Relaxed structures: SrHfO3/LaScO3 on PbHfO3(001)

Each layer is strained to the substrate's lattice, and an alloy is one ordered cell. In a superlattice, the layers' middles were held while the interfaces relaxed.

Bulk SrHfO3, strained in its (001) plane, started from a⁻a⁻c⁻ tilts (SrHfO3), relaxed in r2SCAN:
{"group": "C2/c", "cell": {"a": 9.991, "b": 5.814, "c": 5.814, "beta": 125.58}, "sites": [["Hf", "4c", 0.25, 0.25, 0], ["O", "4e", 0, 0.1736, 0.75], ["O", "8f", 0.2087, 0.4995, 0.7082], ["Sr", "4e", 0, 0.2588, 0.25]]}

A superlattice of the two layers (13 Hf, 11 La, 72 O, 11 Sc and 13 Sr atoms), relaxed in r2SCAN:
120
Lattice="5.814 0 0 0 5.814 0 0 0 48.4711" pbc="T T T"
O 4.137 1.273 0.428
O 4.547 4.145 0.427
O 0.564 0.192 2.011
La 5.762 2.661 1.998
O 2.351 3.078 2.002
La 2.939 5.603 1.999
O 4.107 1.197 3.586
O 4.617 4.097 3.59
Sc 5.81 0.001 4.001
Sc 2.915 2.916 4.017
O 1.199 1.727 4.416
O 1.717 4.633 4.41
La 2.858 0.242 6.009
O 3.493 2.711 6.008
La 0.051 3.149 6.007
O 5.229 5.617 6.007
O 1.199 1.718 7.59
O 1.708 4.625 7.59
Sc 0 0 8.009
Sc 2.907 2.907 8.009
O 4.106 1.189 8.427
O 4.615 4.096 8.427
O 0.585 0.196 10.011
La 5.765 2.664 10.011
O 2.322 3.103 10.011
La 2.956 5.571 10.011
O 4.106 1.189 11.594
O 4.615 4.096 11.594
Sc 0 0 12.013
Sc 2.907 2.907 12.013
O 1.199 1.718 12.431
O 1.708 4.625 12.431
La 2.858 0.243 14.015
O 3.492 2.711 14.015
La 0.049 3.15 14.015
O 5.229 5.618 14.015
O 1.195 1.719 15.593
O 1.708 4.626 15.598
Sc 5.812 0.002 16.018
Sc 2.905 2.905 16.018
O 4.1 1.182 16.435
O 4.614 4.096 16.445
O 0.582 0.196 18.016
La 5.76 2.67 18.034
O 2.33 3.086 18.012
La 2.953 5.57 18.027
O 4.108 1.202 19.605
O 4.588 4.1 19.645
Sc 2.875 2.89 20.014
Sc 0.005 5.812 20.014
O 1.155 1.733 20.403
O 1.622 4.546 20.389
La 0.036 3.145 21.935
Sr 2.857 0.181 21.965
O 3.444 2.799 22.063
O 5.344 5.639 22.064
O 1.228 1.68 23.69
O 1.601 4.523 23.716
Hf 5.79 0.02 24.054
Hf 2.916 2.914 24.054
O 4.165 1.272 24.399
O 4.534 4.181 24.392
O 0.432 0.103 26.09
Sr 5.781 2.763 26.105
O 2.483 2.996 26.091
Sr 2.941 5.658 26.117
O 4.196 1.288 27.826
O 4.527 4.197 27.821
Hf 0.004 0.002 28.126
Hf 2.906 2.905 28.127
O 1.287 1.625 28.434
O 1.624 4.533 28.427
Sr 2.877 0.143 30.167
O 3.32 2.825 30.16
Sr 0.032 3.052 30.167
O 5.404 5.729 30.159
O 1.282 1.626 31.895
O 1.625 4.533 31.895
Hf 0 0 32.196
Hf 2.907 2.907 32.196
O 4.189 1.281 32.497
O 4.532 4.188 32.497
O 0.411 0.086 34.23
Sr 5.782 2.762 34.23
O 2.496 2.993 34.23
Sr 2.939 5.669 34.23
O 4.189 1.281 35.964
O 4.532 4.188 35.964
Hf 0 0 36.265
Hf 2.907 2.907 36.265
O 1.282 1.626 36.566
O 1.625 4.533 36.566
Sr 2.875 0.145 38.299
O 3.318 2.821 38.299
Sr 0.032 3.052 38.299
O 5.403 5.728 38.299
O 1.285 1.624 40.028
O 1.622 4.531 40.03
Hf 0.001 0.001 40.339
Hf 2.906 2.908 40.331
O 4.191 1.286 40.631
O 4.527 4.192 40.632
O 0.412 0.089 42.367
Sr 5.78 2.764 42.365
O 2.491 2.991 42.365
Sr 2.938 5.674 42.365
O 4.19 1.291 44.092
O 4.524 4.196 44.087
Hf 5.808 0.008 44.419
Hf 2.907 2.913 44.389
O 1.284 1.633 44.706
O 1.626 4.534 44.701
Sr 2.88 0.155 46.413
O 3.341 2.811 46.436
Sr 0.035 3.085 46.419
O 5.382 5.704 46.427
O 1.221 1.729 48.182
O 1.723 4.613 48.182
Hf 2.876 2.908 48.436
Sc 0.028 5.808 48.436
